Relaxed structures from a DFT study of these cases:
- tetrakis(ethylmethylamido)hafnium adsorbed on a full inhibitor layer of 3-hexyne (bound by hexyne → C6H9* + ½ H2; 3.4 per nm²) on bare W(110)
- the reaction Hf(NEtMe)4 → C12H31HfN4* + H* (by C-H scission; Hf(NEtMe)4 = tetrakis(ethylmethylamido)hafnium) at a full inhibitor layer of 3-hexyne (bound by hexyne → C6H9* + ½ H2; 3.4 per nm²) on bare W(110)
- the reaction Hf(NEtMe)4 → Hf(NEtMe)3* + NEtMe* (Hf(NEtMe)4 = tetrakis(ethylmethylamido)hafnium) at a full inhibitor layer of 3-hexyne (bound by hexyne → C6H9* + ½ H2; 3.4 per nm²) on bare W(110)
- tetrakis(ethylmethylamido)hafnium adsorbed on a full inhibitor layer of 3-hexyne (bound by hexyne → C6H9* + ½ H2; 3.4 per nm²), less one molecule per cell, on bare W(110)
- the reaction Hf(NEtMe)4 → C12H31HfN4* + H* (by C-H scission; Hf(NEtMe)4 = tetrakis(ethylmethylamido)hafnium) at a full inhibitor layer of 3-hexyne (bound by hexyne → C6H9* + ½ H2; 3.4 per nm²), less one molecule per cell, on bare W(110)
- the reaction Hf(NEtMe)4 → Hf(NEtMe)3* + NEtMe* (Hf(NEtMe)4 = tetrakis(ethylmethylamido)hafnium) at a full inhibitor layer of 3-hexyne (bound by hexyne → C6H9* + ½ H2; 3.4 per nm²), less one molecule per cell, on bare W(110)

They can include metastable forms and reference structures, such as a clean host or a free molecule. Learned potentials proposed many of the starting structures, and made any amorphous part.

A slab (C42H77HfN4W84), relaxed in r2SCAN+rVV10 with the first 42 atoms held:
208
Lattice="12.9382 0 0 -5.9863 11.47 0 0 0 32.5" pbc="T T F"
W 3.862 0.273 6
W 11.586 0.819 6
W 6.373 1.365 6
W 1.159 1.912 6
W 8.883 2.458 6
W 3.669 3.004 6
W -1.545 3.55 6
W 6.179 4.096 6
W 0.965 4.643 6
W 8.69 5.189 6
W 3.476 5.735 6
W -1.738 6.281 6
W 5.986 6.827 6
W 0.772 7.374 6
W 8.497 7.92 6
W 3.283 8.466 6
W -1.931 9.012 6
W 5.793 9.558 6
W 0.579 10.104 6
W -4.635 10.651 6
W 3.09 11.197 6
W 0 0 8.235
W 7.724 0.546 8.235
W 2.51 1.092 8.235
W 10.235 1.639 8.235
W 5.021 2.185 8.235
W -0.193 2.731 8.235
W 7.531 3.277 8.235
W 2.317 3.823 8.235
W 10.042 4.37 8.235
W 4.828 4.916 8.235
W -0.386 5.462 8.235
W 7.338 6.008 8.235
W 2.124 6.554 8.235
W -3.09 7.101 8.235
W 4.635 7.647 8.235
W -0.579 8.193 8.235
W 7.145 8.739 8.235
W 1.931 9.285 8.235
W -3.283 9.832 8.235
W 4.441 10.378 8.235
W -0.772 10.924 8.235
W 8.517 7.917 10.443
W -4.638 10.645 10.436
W 3.851 0.291 10.478
W 11.563 0.8 10.497
W 6.364 1.362 10.468
W 1.157 1.916 10.486
W 8.883 2.435 10.46
W 3.672 3.026 10.453
W -1.54 3.554 10.474
W 6.173 4.084 10.482
W 0.974 4.653 10.492
W 8.688 5.173 10.462
W 3.473 5.739 10.464
W -1.733 6.293 10.452
W 5.99 6.823 10.48
W 0.777 7.374 10.473
W 3.302 8.473 10.513
W -1.924 9.025 10.485
W 5.81 9.562 10.463
W 0.578 10.099 10.48
W 3.07 11.186 10.483
W 2.52 1.098 12.618
W 10.039 4.37 12.596
W 7.359 6.003 12.645
W -3.099 7.063 12.629
W 7.123 8.735 12.621
W -3.312 9.841 12.636
W 0.063 0.034 12.712
W 7.731 0.53 12.66
W 10.205 1.683 12.659
W 4.984 2.184 12.729
W -0.2 2.736 12.68
W 7.546 3.281 12.654
W 2.333 3.826 12.679
W 4.841 4.941 12.667
W -0.419 5.445 12.671
W 2.16 6.58 12.741
W 4.655 7.654 12.682
W -0.585 8.18 12.666
W -0.766 10.97 12.746
W 1.879 9.276 12.764
W 4.461 10.387 12.764
C -1.627 9.548 14.097
C 9.381 0.428 14.239
C 5.849 3.536 14.159
C 0.595 3.994 14.227
C 6.64 4.715 14.231
C 1.224 5.268 14.159
C -2.378 8.349 14.172
C 5.549 8.899 14.248
C 6.208 10.156 14.156
C 2.846 10.583 14.224
C 5.159 2.539 14.947
C -0.926 10.479 14.941
C 6.803 11.207 14.947
C 1.77 6.322 14.982
H 2.928 8.677 15.12
C 2.322 9.574 15.087
H 1.04 7.088 15.231
H 0.018 10.063 15.238
H 10.49 1.937 15.294
H 3.435 3.758 15.271
H -3.21 6.728 15.3
H 12.067 0.425 15.376
H 5.803 1.798 15.409
H -0.17 2.359 15.395
H 7.528 6.272 15.414
H -4.241 10.294 15.4
C 9.736 1.164 15.522
H 8.05 2.507 15.492
C 7.253 5.216 15.541
H 4.623 7.438 15.501
C -2.78 7.722 15.497
H 3.504 0.295 15.649
C 0.253 3.357 15.568
C 5.376 8.225 15.598
H 8.212 4.697 15.652
H 3.237 2.119 15.846
C 3.954 2.933 15.761
H -1.6 4.442 15.844
H 3.662 5.64 15.794
H 6.311 7.695 15.796
H -3.591 8.317 15.929
C -4.981 10.945 15.869
H -0.81 7.029 16.01
C -1.655 11.185 16.045
H 1.502 0.411 16.13
H 1.19 3.186 16.109
C 2.71 6.049 16.128
H 10.218 0.468 16.213
C 8.56 1.851 16.201
C -0.699 4.187 16.415
C 1.708 9.849 16.442
C -1.629 7.575 16.48
H 4.47 9.99 16.474
H 1.135 10.771 16.49
H 4.986 0.391 16.598
H 7.831 1.133 16.574
H -0.227 5.118 16.727
H 5.455 5.505 16.737
H 2.908 6.971 16.68
H 4.209 3.254 16.781
C 6.437 5.038 16.813
H 2.284 5.334 16.845
H -1.25 8.547 16.793
H 1.063 9.028 16.768
C 5.058 9.13 16.784
H -5.293 10.476 16.813
H -2.076 10.476 16.773
H 8.906 2.456 17.044
H 6.293 3.979 17.033
H 2.507 9.937 17.189
H -1 3.641 17.313
H 5.966 9.495 17.263
H -1.943 7.021 17.367
H 4.488 8.588 17.542
H 2.254 1.809 17.738
H 6.964 5.491 17.656
H 8.217 8.229 17.837
H 11.886 0.219 17.977
H 11.013 1.707 18.326
H 0.623 1.938 18.415
H 10.209 0.14 18.532
H -3.628 9.458 18.486
C 11.166 0.673 18.668
C 1.684 1.898 18.672
C -4.338 8.677 18.769
H 3.932 0.537 18.885
H 6.251 7.675 18.92
H 1.952 2.868 19.121
H -3.783 7.884 19.297
N 1.97 0.791 19.565
N 7.521 9.212 19.574
C 3.395 0.716 19.831
C 6.552 8.168 19.86
N 11.638 0.588 20.032
H 9.937 2.832 19.981
H 4.774 9.403 19.95
H 3.759 1.691 20.197
Hf -5.509 11.112 20.362
H 7.024 7.377 20.469
H -2.571 10.123 20.517
C 5.31 8.679 20.569
H 4.633 7.854 20.796
C -2.219 11.109 20.835
H 9.714 0.494 20.866
C 10.376 2.545 20.938
H -1.135 11.051 20.942
C 10.661 1.046 21.002
H 11.299 3.114 21.072
H 5.559 9.169 21.517
H 9.673 2.836 21.722
H -2.649 11.318 21.816
H 11.025 0.791 22.003
H 0.706 1.571 22.345
N -5.279 10.938 22.371
H 7.995 8.907 22.556
C 0.804 0.742 23.06
C -4.972 9.791 23.2
H 1.777 0.863 23.561
H -3.96 9.898 23.628
H 0.019 0.884 23.814
H 5.96 9.45 23.948
C 6.975 9.556 24.337
H 7.23 8.645 24.884
H 6.979 10.38 25.052

A slab (C42H77HfN4W84), relaxed in r2SCAN+rVV10 with the first 42 atoms held:
208
Lattice="12.9382 0 0 -5.9863 11.47 0 0 0 32.5" pbc="T T F"
W 3.862 0.273 6
W 11.586 0.819 6
W 6.373 1.365 6
W 1.159 1.912 6
W 8.883 2.458 6
W 3.669 3.004 6
W -1.545 3.55 6
W 6.179 4.096 6
W 0.965 4.643 6
W 8.69 5.189 6
W 3.476 5.735 6
W -1.738 6.281 6
W 5.986 6.827 6
W 0.772 7.374 6
W 8.497 7.92 6
W 3.283 8.466 6
W -1.931 9.012 6
W 5.793 9.558 6
W 0.579 10.104 6
W -4.635 10.651 6
W 3.09 11.197 6
W 0 0 8.235
W 7.724 0.546 8.235
W 2.51 1.092 8.235
W 10.235 1.639 8.235
W 5.021 2.185 8.235
W -0.193 2.731 8.235
W 7.531 3.277 8.235
W 2.317 3.823 8.235
W 10.042 4.37 8.235
W 4.828 4.916 8.235
W -0.386 5.462 8.235
W 7.338 6.008 8.235
W 2.124 6.554 8.235
W -3.09 7.101 8.235
W 4.635 7.647 8.235
W -0.579 8.193 8.235
W 7.145 8.739 8.235
W 1.931 9.285 8.235
W -3.283 9.832 8.235
W 4.441 10.378 8.235
W -0.772 10.924 8.235
W 8.518 7.916 10.443
W -4.638 10.645 10.435
W 3.85 0.293 10.476
W 11.562 0.801 10.497
W 6.364 1.362 10.47
W 1.155 1.917 10.485
W 8.882 2.434 10.462
W 3.672 3.026 10.454
W -1.541 3.553 10.475
W 6.173 4.084 10.483
W 0.973 4.653 10.492
W 8.688 5.172 10.463
W 3.473 5.739 10.464
W -1.734 6.293 10.453
W 5.991 6.823 10.482
W 0.776 7.374 10.473
W 3.303 8.472 10.513
W -1.924 9.026 10.484
W 5.81 9.562 10.463
W 0.577 10.1 10.477
W 3.07 11.185 10.484
W 2.519 1.099 12.616
W 10.037 4.367 12.597
W 7.361 6.003 12.645
W -3.096 7.064 12.63
W 7.125 8.734 12.619
W -3.307 9.839 12.634
W 0.061 0.038 12.704
W 7.734 0.528 12.665
W 10.203 1.678 12.665
W 4.98 2.186 12.734
W -0.204 2.736 12.681
W 7.543 3.279 12.659
W 2.33 3.825 12.679
W 4.841 4.944 12.667
W -0.419 5.446 12.671
W 2.161 6.577 12.74
W 4.656 7.656 12.685
W -0.584 8.179 12.667
W -0.767 10.972 12.738
W 1.88 9.273 12.757
W 4.462 10.386 12.766
C -1.616 9.552 14.096
C 6.221 10.153 14.147
C 5.838 3.541 14.164
C 0.591 3.993 14.227
C 6.636 4.717 14.232
C 1.232 5.262 14.156
C -2.375 8.358 14.174
C 2.828 10.58 14.219
C 9.391 0.415 14.253
C 5.551 8.902 14.253
C -0.918 10.495 14.931
C 6.83 11.198 14.937
C 5.141 2.55 14.956
C 1.774 6.321 14.977
H 2.954 8.666 15.087
C 2.315 9.539 15.058
H 1.036 7.079 15.23
H 0.035 10.096 15.219
H 3.379 3.727 15.25
H -3.21 6.742 15.308
H -4.162 10.349 15.275
H 12.105 0.404 15.402
H 5.786 1.812 15.422
H 10.495 1.888 15.365
H -0.233 2.393 15.404
H 7.526 6.272 15.418
H 8.065 2.487 15.525
C 7.257 5.215 15.539
H 4.682 7.437 15.548
C -2.792 7.742 15.501
H 3.533 0.332 15.641
C 9.731 1.118 15.56
C 0.221 3.379 15.572
H 8.219 4.698 15.637
C 5.41 8.248 15.619
C 3.943 2.956 15.779
H -1.594 4.532 15.793
H 3.669 5.642 15.784
H 6.366 7.755 15.819
C -4.927 10.909 15.817
H -3.62 8.335 15.906
H 3.261 2.125 15.951
C -1.643 11.201 16.036
H 1.146 3.184 16.127
C 2.722 6.062 16.12
H -0.811 7.11 16.057
H 1.513 0.37 16.166
H 10.192 0.402 16.25
C 8.544 1.799 16.226
C -0.717 4.255 16.388
C 1.68 9.748 16.416
H 7.793 1.077 16.549
C -1.663 7.618 16.512
H 4.328 9.899 16.516
H 1.152 10.693 16.526
H 5.007 0.385 16.605
H -0.215 5.174 16.692
H 2.93 6.993 16.655
H 0.988 8.941 16.672
H -5.195 10.327 16.709
H -2.081 10.49 16.75
H 4.218 3.362 16.762
C 6.458 5.023 16.819
H 5.488 5.519 16.777
C 5.078 9.163 16.791
H 2.297 5.362 16.852
H -1.328 8.596 16.857
H 6.291 3.963 17.011
H 8.871 2.368 17.102
H 5.96 9.696 17.142
H 2.464 9.737 17.179
H -1.057 3.737 17.287
H -1.983 7.036 17.38
H 4.692 8.584 17.634
H 7.013 5.437 17.665
H 8.172 8.236 17.698
H 12.569 0.296 17.886
H 11.358 1.581 18.006
H -3.613 10.273 18.329
C 12.236 1.134 18.5
H 0.1 1.886 18.478
H 6.794 7.696 18.657
C 7.79 8.138 18.727
H 3.372 11.139 18.931
H 8.438 7.414 19.242
H 2.862 8.665 19.155
N 7.726 9.421 19.39
C -3.948 10.143 19.371
H 1.711 10.826 19.464
C 2.762 10.737 19.745
H -4.125 11.161 19.748
N 11.911 0.682 19.837
H -2.534 8.535 19.76
H 4.673 7.059 19.86
C 3.116 9.29 20.029
H -0.372 3.425 20.075
H 10.423 2.123 20.173
C -2.823 9.501 20.178
H -1.936 10.139 20.172
N 4.51 9.122 20.37
Hf 6.197 10.239 20.483
H 2.936 11.359 20.626
C 11.329 1.727 20.664
C 4.833 7.747 20.706
H 2.487 8.914 20.853
C -0.665 2.885 20.978
H 5.891 7.65 20.998
H -3.133 9.346 21.214
H 0.24 2.516 21.463
H 10.999 1.277 21.607
H -1.148 3.601 21.646
H 4.236 7.379 21.553
H 1.442 0.024 22.02
N 6.666 10.384 22.467
C -5.095 11.118 22.888
H 5.238 9.055 23.191
H 0.65 0.521 23.51
H -4.403 10.484 23.463
C 5.93 9.808 23.58
H 4.39 11.316 23.757
H 6.626 9.276 24.25
C 5.133 10.827 24.391
H 11.764 0.128 24.815
H 4.61 10.341 25.218

A slab (C42H77HfN4W84), relaxed in r2SCAN+rVV10 with the first 42 atoms held:
208
Lattice="12.9382 0 0 -5.9863 11.47 0 0 0 32.5" pbc="T T F"
W 3.862 0.273 6
W 11.586 0.819 6
W 6.373 1.365 6
W 1.159 1.912 6
W 8.883 2.458 6
W 3.669 3.004 6
W -1.545 3.55 6
W 6.179 4.096 6
W 0.965 4.643 6
W 8.69 5.189 6
W 3.476 5.735 6
W -1.738 6.281 6
W 5.986 6.827 6
W 0.772 7.374 6
W 8.497 7.92 6
W 3.283 8.466 6
W -1.931 9.012 6
W 5.793 9.558 6
W 0.579 10.104 6
W -4.635 10.651 6
W 3.09 11.197 6
W 0 0 8.235
W 7.724 0.546 8.235
W 2.51 1.092 8.235
W 10.235 1.639 8.235
W 5.021 2.185 8.235
W -0.193 2.731 8.235
W 7.531 3.277 8.235
W 2.317 3.823 8.235
W 10.042 4.37 8.235
W 4.828 4.916 8.235
W -0.386 5.462 8.235
W 7.338 6.008 8.235
W 2.124 6.554 8.235
W -3.09 7.101 8.235
W 4.635 7.647 8.235
W -0.579 8.193 8.235
W 7.145 8.739 8.235
W 1.931 9.285 8.235
W -3.283 9.832 8.235
W 4.441 10.378 8.235
W -0.772 10.924 8.235
W 3.675 3.028 10.434
W 3.473 5.744 10.45
W -4.634 10.64 10.431
W 3.852 0.287 10.463
W 11.565 0.802 10.483
W 6.37 1.368 10.452
W 1.162 1.915 10.47
W 8.894 2.467 10.479
W -1.534 3.547 10.493
W 6.181 4.093 10.483
W 0.966 4.651 10.483
W 8.687 5.178 10.486
W -1.754 6.262 10.495
W 5.99 6.825 10.486
W 0.769 7.371 10.463
W 8.519 7.91 10.453
W 3.3 8.475 10.508
W -1.926 9.017 10.485
W 5.808 9.56 10.458
W 0.576 10.098 10.47
W 3.065 11.192 10.474
W 7.739 0.547 12.645
W 2.525 1.098 12.597
W 10.22 1.666 12.639
W 2.333 3.829 12.644
W 4.819 4.958 12.649
W 7.124 8.734 12.62
W -3.3 9.842 12.643
W 0.074 0.034 12.679
W 4.968 2.18 12.694
W -0.151 2.721 12.679
W 7.51 3.298 12.664
W -0.385 5.449 12.686
W 7.345 6.014 12.665
W 2.164 6.586 12.709
W -3.103 7.083 12.661
W 4.652 7.671 12.694
W -0.583 8.173 12.663
W 1.88 9.272 12.739
W -0.771 10.992 12.699
W 4.467 10.388 12.758
W 10.048 4.378 12.905
H 11.102 2.896 13.764
C 5.791 3.528 14.135
C -1.563 9.576 14.059
C 6.179 10.19 14.124
C 9.408 0.413 14.238
C 1.272 5.255 14.163
C -2.349 8.397 14.207
C 2.787 10.602 14.166
C 0.714 3.949 14.254
C 6.503 4.752 14.269
C 5.585 8.895 14.276
C 5.113 2.51 14.905
C 1.868 6.335 14.917
C -0.866 10.531 14.89
C 6.816 11.22 14.915
C 2.347 9.542 15.037
H 9.096 3.759 15.094
C 9.861 4.552 15.102
H 3.069 8.736 15.054
H 0.133 10.186 15.089
H 9.311 5.48 15.218
H 1.153 7.081 15.243
H 12.112 0.479 15.335
H 5.774 1.769 15.336
H 3.353 3.665 15.325
H -4.274 10.219 15.339
H 3.83 5.642 15.372
H 7.869 2.288 15.49
H 1.322 2.366 15.503
C 9.577 0.975 15.639
H 10.326 1.768 15.642
H -0.363 2.653 15.573
C 0.595 3.176 15.568
H 7.264 6.25 15.593
C -2.563 7.954 15.648
C 3.899 2.817 15.739
C 6.918 5.215 15.658
H -3.22 7.088 15.694
H 5.34 7.283 15.681
C 5.73 8.298 15.678
H 3.478 0.077 15.824
H 3.215 1.971 15.759
H -0.742 6.823 15.791
H 6.814 8.199 15.81
C -4.992 10.871 15.842
H 7.805 4.634 15.9
C 3.011 6.165 15.864
C -1.541 11.132 16.086
H 1.525 0.299 16.164
H 7.508 0.737 16.224
C 8.259 1.524 16.167
H 3.38 7.141 16.178
H -0.567 8.516 16.234
H -3.081 8.754 16.188
H 9.94 0.178 16.297
H -1.752 3.368 16.306
C -1.226 7.654 16.307
C -2.237 4.34 16.356
H -1.433 5.081 16.367
C 1.786 9.685 16.444
H 5.041 0.45 16.548
H 0.927 10.334 16.583
H 4.145 3.053 16.782
H 0.591 5.002 16.771
H 5.03 5.476 16.788
H 2.751 5.618 16.776
H 1.517 8.699 16.832
H 5.372 10.142 16.769
H -5.334 10.358 16.751
C 0.808 3.94 16.877
C 6.013 5.032 16.872
C 5.182 9.073 16.869
H -1.709 10.372 16.862
H 4.114 8.929 16.996
H 5.895 3.973 17.092
H 2.561 10.082 17.11
H 8.387 1.968 17.155
H 1.841 3.843 17.212
H 8.655 5.989 17.247
H -1.325 7.392 17.361
H 11.488 1.212 17.496
N 9.983 4.359 17.639
H 0.167 3.55 17.669
H 6.508 5.489 17.733
H 0.266 1.366 17.846
H 5.67 8.73 17.786
C 9.378 5.637 17.988
H -2.822 6.438 18.124
C 12.232 1.133 18.296
H 12.259 0.078 18.61
H 6.691 2.419 18.643
H 3.993 11.188 18.791
H 7.556 0.247 18.945
H 8.837 5.557 18.938
H -1.065 5.44 19.087
Hf 10.213 3.151 19.31
H 7.54 3.817 19.306
N -1.046 2.009 19.396
C 7.332 2.754 19.474
H 1.736 1.4 19.572
N 8.556 1.978 19.56
C 8.243 0.577 19.746
C 3.476 11.148 19.752
H 1.445 3.114 19.876
H 3.182 10.111 19.929
C -0.754 5.564 20.13
H -0.224 6.516 20.198
C 1.305 2.11 20.281
H 6.742 2.685 20.399
H -0.049 4.766 20.366
C -0.172 1.825 20.546
H 4.186 11.445 20.527
H 7.683 0.446 20.687
H -0.266 0.789 20.914
H -2.571 6.43 20.91
N 10.207 4.327 20.979
C -1.939 5.542 21.084
H 1.871 2.031 21.211
H -0.53 2.475 21.349
H 8.641 3.339 21.965
C 9.218 4.261 22.037
H 8.515 5.109 21.997
H -1.565 5.64 22.115
H 9.694 4.287 23.028

A slab (C42H77HfN4W84), relaxed in r2SCAN+rVV10 with the first 42 atoms held:
208
Lattice="12.9382 0 0 -5.9863 11.47 0 0 0 32.5" pbc="T T F"
W 3.862 0.273 6
W 11.586 0.819 6
W 6.373 1.365 6
W 1.159 1.912 6
W 8.883 2.458 6
W 3.669 3.004 6
W -1.545 3.55 6
W 6.179 4.096 6
W 0.965 4.643 6
W 8.69 5.189 6
W 3.476 5.735 6
W -1.738 6.281 6
W 5.986 6.827 6
W 0.772 7.374 6
W 8.497 7.92 6
W 3.283 8.466 6
W -1.931 9.012 6
W 5.793 9.558 6
W 0.579 10.104 6
W -4.635 10.651 6
W 3.09 11.197 6
W 0 0 8.235
W 7.724 0.546 8.235
W 2.51 1.092 8.235
W 10.235 1.639 8.235
W 5.021 2.185 8.235
W -0.193 2.731 8.235
W 7.531 3.277 8.235
W 2.317 3.823 8.235
W 10.042 4.37 8.235
W 4.828 4.916 8.235
W -0.386 5.462 8.235
W 7.338 6.008 8.235
W 2.124 6.554 8.235
W -3.09 7.101 8.235
W 4.635 7.647 8.235
W -0.579 8.193 8.235
W 7.145 8.739 8.235
W 1.931 9.285 8.235
W -3.283 9.832 8.235
W 4.441 10.378 8.235
W -0.772 10.924 8.235
W 3.677 3.027 10.436
W -4.637 10.64 10.43
W 3.851 0.288 10.461
W 11.562 0.804 10.482
W 6.374 1.368 10.453
W 1.162 1.917 10.467
W 8.897 2.466 10.482
W -1.53 3.55 10.49
W 6.183 4.09 10.48
W 0.968 4.654 10.484
W 8.691 5.179 10.489
W 3.472 5.746 10.45
W -1.751 6.262 10.497
W 5.99 6.826 10.489
W 0.77 7.37 10.469
W 8.518 7.909 10.453
W 3.3 8.474 10.511
W -1.926 9.015 10.484
W 5.808 9.56 10.46
W 0.577 10.098 10.468
W 3.066 11.192 10.477
W 2.52 1.099 12.595
W 10.212 1.667 12.645
W 2.327 3.83 12.641
W 4.817 4.961 12.638
W 7.122 8.732 12.627
W -3.304 9.839 12.635
W 0.072 0.045 12.666
W 7.741 0.544 12.654
W 4.955 2.177 12.69
W -0.167 2.728 12.671
W 7.51 3.292 12.668
W -0.395 5.451 12.699
W 7.343 6.012 12.663
W 2.173 6.58 12.728
W -3.1 7.084 12.666
W 4.654 7.675 12.701
W -0.584 8.174 12.67
W 1.881 9.271 12.741
W -0.772 10.989 12.69
W 4.465 10.391 12.76
W 10.022 4.383 12.901
H 11.074 2.921 13.766
C 5.815 3.508 14.107
C -1.572 9.588 14.064
C 6.208 10.206 14.118
C 0.711 3.943 14.244
C 6.497 4.749 14.246
C 1.272 5.25 14.178
C -2.343 8.402 14.203
C 2.771 10.597 14.178
C 9.416 0.396 14.251
C 5.569 8.938 14.28
C 5.073 2.554 14.901
C 1.843 6.333 14.947
C -0.917 10.581 14.879
C 6.854 11.236 14.902
H 3.065 8.721 15.045
C 2.325 9.512 15.02
C 9.647 4.499 15.12
H 0.076 10.269 15.138
H 3.273 3.681 15.209
H 1.104 7.083 15.208
H 12.156 0.488 15.341
H 5.69 1.78 15.344
H 8.987 3.637 15.25
H 8.997 5.361 15.254
H -4.188 10.297 15.256
H 1.355 2.346 15.464
H -0.344 2.583 15.527
C 0.601 3.133 15.535
H 3.519 0.4 15.591
H 10.366 1.757 15.63
H 7.843 2.107 15.617
H 3.763 5.65 15.644
H -3.094 6.931 15.579
C -2.613 7.908 15.617
C 9.649 0.933 15.652
C 6.573 5.312 15.664
H 7.275 6.151 15.696
H 5.081 7.448 15.739
C 5.633 8.38 15.698
C 3.944 3.031 15.774
H 5.596 5.763 15.827
H 6.685 8.107 15.84
C -4.928 10.89 15.798
C 2.907 6.217 16
H -0.632 7.133 15.959
C -1.668 11.254 15.989
H -1.556 5.293 16.11
H -3.331 8.582 16.098
H 1.556 0.322 16.157
H 3.352 2.203 16.162
H -1.682 3.555 16.168
H 10.09 0.135 16.257
C 8.356 1.416 16.289
C -2.266 4.467 16.254
H 3.246 7.212 16.285
C -1.33 7.83 16.43
C 1.694 9.575 16.4
H 7.675 0.59 16.483
H -0.847 8.799 16.483
H 4.971 0.42 16.59
H 4.288 3.607 16.643
H 0.913 10.311 16.564
H 1.285 8.599 16.666
H -5.229 10.315 16.685
H -2.123 10.525 16.673
H 6.252 3.454 16.755
C 0.78 3.886 16.847
C 6.828 4.37 16.835
H 0.408 4.908 16.783
H 5.698 10.226 16.848
H 7.872 4.092 16.937
H 2.546 5.744 16.919
C 5.205 9.257 16.863
H 4.135 9.428 16.862
H 1.833 3.928 17.12
H 8.554 1.934 17.23
H 2.456 9.801 17.152
H 8.709 6.02 17.281
H -1.507 7.487 17.448
N 10.143 4.47 17.628
H -0.079 1.112 17.713
H 0.25 3.386 17.659
H 11.113 1.295 17.795
H 6.521 4.877 17.754
H 5.462 8.762 17.803
C 9.432 5.683 18.03
H -2.846 6.529 18.251
C 12.01 1.13 18.409
H 3.307 11.261 18.711
H 11.914 0.123 18.848
H -0.765 5.666 18.786
H 8.849 5.504 18.945
H 1.788 1.218 19.047
H 7.01 2.072 19.025
H 1.647 11.341 19.307
N -0.825 2.153 19.427
H 1.874 2.938 19.434
Hf 10.534 3.426 19.374
H 7.498 3.709 19.437
C 2.692 11.266 19.614
H 0.329 6.689 19.71
C 1.643 1.953 19.842
C 7.562 2.669 19.765
C -0.279 5.784 19.76
N 8.946 2.268 19.916
H 0.391 4.933 19.904
H 2.822 10.308 20.122
C 0.222 1.908 20.401
C 9.088 0.952 20.524
H 2.364 1.731 20.631
H 7.023 2.591 20.721
H 10.133 0.815 20.82
H -1.89 6.799 20.776
H 0.059 0.921 20.867
N -2.169 4.714 20.943
C -1.297 5.874 20.886
H 0.12 2.652 21.197
H 8.493 0.912 21.451
H -0.762 5.975 21.844
C 9.93 4.751 22.125
H 9.296 5.652 22.148
H 9.278 3.878 22.159
H -2.404 4.763 23.044

A slab (C30H45W84), relaxed in r2SCAN+rVV10 with the first 42 atoms held:
159
Lattice="12.9382 0 0 -5.9863 11.47 0 0 0 25" pbc="T T F"
W 3.862 0.273 6
W 11.586 0.819 6
W 6.373 1.365 6
W 1.159 1.912 6
W 8.883 2.458 6
W 3.669 3.004 6
W -1.545 3.55 6
W 6.179 4.096 6
W 0.965 4.643 6
W 8.69 5.189 6
W 3.476 5.735 6
W -1.738 6.281 6
W 5.986 6.827 6
W 0.772 7.374 6
W 8.497 7.92 6
W 3.283 8.466 6
W -1.931 9.012 6
W 5.793 9.558 6
W 0.579 10.104 6
W -4.635 10.651 6
W 3.09 11.197 6
W 0 0 8.235
W 7.724 0.546 8.235
W 2.51 1.092 8.235
W 10.235 1.639 8.235
W 5.021 2.185 8.235
W -0.193 2.731 8.235
W 7.531 3.277 8.235
W 2.317 3.823 8.235
W 10.042 4.37 8.235
W 4.828 4.916 8.235
W -0.386 5.462 8.235
W 7.338 6.008 8.235
W 2.124 6.554 8.235
W -3.09 7.101 8.235
W 4.635 7.647 8.235
W -0.579 8.193 8.235
W 7.145 8.739 8.235
W 1.931 9.285 8.235
W -3.283 9.832 8.235
W 4.441 10.378 8.235
W -0.772 10.924 8.235
W 8.517 7.916 10.443
W -4.638 10.645 10.432
W 3.851 0.292 10.477
W 11.559 0.802 10.493
W 6.365 1.364 10.472
W 1.157 1.919 10.481
W 8.883 2.436 10.465
W 3.673 3.022 10.453
W -1.542 3.555 10.477
W 6.174 4.084 10.484
W 0.971 4.654 10.49
W 8.688 5.172 10.466
W 3.472 5.738 10.462
W -1.733 6.292 10.456
W 5.988 6.823 10.484
W 0.775 7.374 10.474
W 3.303 8.47 10.515
W -1.925 9.024 10.484
W 5.808 9.561 10.463
W 0.576 10.101 10.475
W 3.069 11.185 10.485
W 2.519 1.099 12.619
W 10.038 4.369 12.602
W 7.358 6.012 12.645
W -3.092 7.066 12.629
W 7.118 8.741 12.621
W -3.311 9.839 12.631
W 0.065 0.045 12.686
W 7.736 0.523 12.67
W 10.201 1.675 12.672
W 4.971 2.181 12.74
W -0.207 2.738 12.678
W 7.548 3.281 12.664
W 2.329 3.822 12.671
W 4.831 4.942 12.655
W -0.415 5.443 12.679
W 2.162 6.572 12.74
W 4.657 7.661 12.7
W -0.586 8.178 12.671
W -0.772 10.97 12.734
W 1.882 9.268 12.757
W 4.464 10.384 12.762
C -1.616 9.55 14.101
C 6.227 10.179 14.135
C 9.418 0.382 14.246
C 5.897 3.499 14.152
C 0.602 3.981 14.23
C 6.563 4.75 14.188
C 1.256 5.243 14.156
C -2.389 8.366 14.178
C 2.794 10.578 14.22
C 5.548 8.933 14.278
C -0.945 10.523 14.924
C 6.856 11.224 14.91
C 5.202 2.551 14.981
C 1.802 6.305 14.971
C 2.31 9.487 15.032
H 3.013 8.665 15.064
H 7.432 6.42 15.188
H 1.053 7.043 15.246
H 0.023 10.166 15.213
H 10.376 1.994 15.298
H -3.243 6.744 15.291
H -4.152 10.355 15.284
H 12.147 0.456 15.355
H 5.831 1.764 15.385
H -0.154 2.354 15.41
H 3.405 3.651 15.386
C 9.795 1.086 15.536
C 6.957 5.463 15.466
C -2.814 7.737 15.497
H 3.562 0.446 15.608
C 0.276 3.349 15.577
H 3.738 5.679 15.723
H 4.795 7.509 15.695
C 5.454 8.377 15.694
H 7.875 2.028 15.764
H 8.755 4.319 15.831
C -4.908 10.946 15.803
C 4.142 3.054 15.926
H -1.565 4.449 15.857
H 6.45 7.991 15.93
H -3.632 8.332 15.922
H 6.044 5.739 16.003
H -0.846 7.052 16.026
C -1.677 11.242 16.018
H 1.545 0.414 16.111
H 10.46 0.447 16.119
H 1.219 3.178 16.111
C 2.787 6.067 16.086
C 8.594 1.481 16.376
H 3.614 2.241 16.421
C -0.667 4.188 16.427
C 7.892 4.701 16.386
C 1.62 9.57 16.382
C -1.675 7.587 16.493
H 0.921 8.742 16.522
H 4.177 9.923 16.529
H 4.998 0.362 16.626
H 2.979 7.002 16.617
H 1.08 10.494 16.57
H 4.569 3.691 16.714
H -0.187 5.116 16.735
H -5.183 10.404 16.72
H -2.19 10.545 16.694
H 8.099 0.604 16.784
H 7.377 3.854 16.838
H 2.403 5.353 16.827
H -1.309 8.559 16.822
C 5.05 9.342 16.804
H 5.852 10.036 17.042
H 8.898 2.12 17.206
H 8.253 5.35 17.188
H 2.368 9.479 17.178
H -0.972 3.645 17.326
H -1.995 7.019 17.369
H 4.814 8.782 17.713
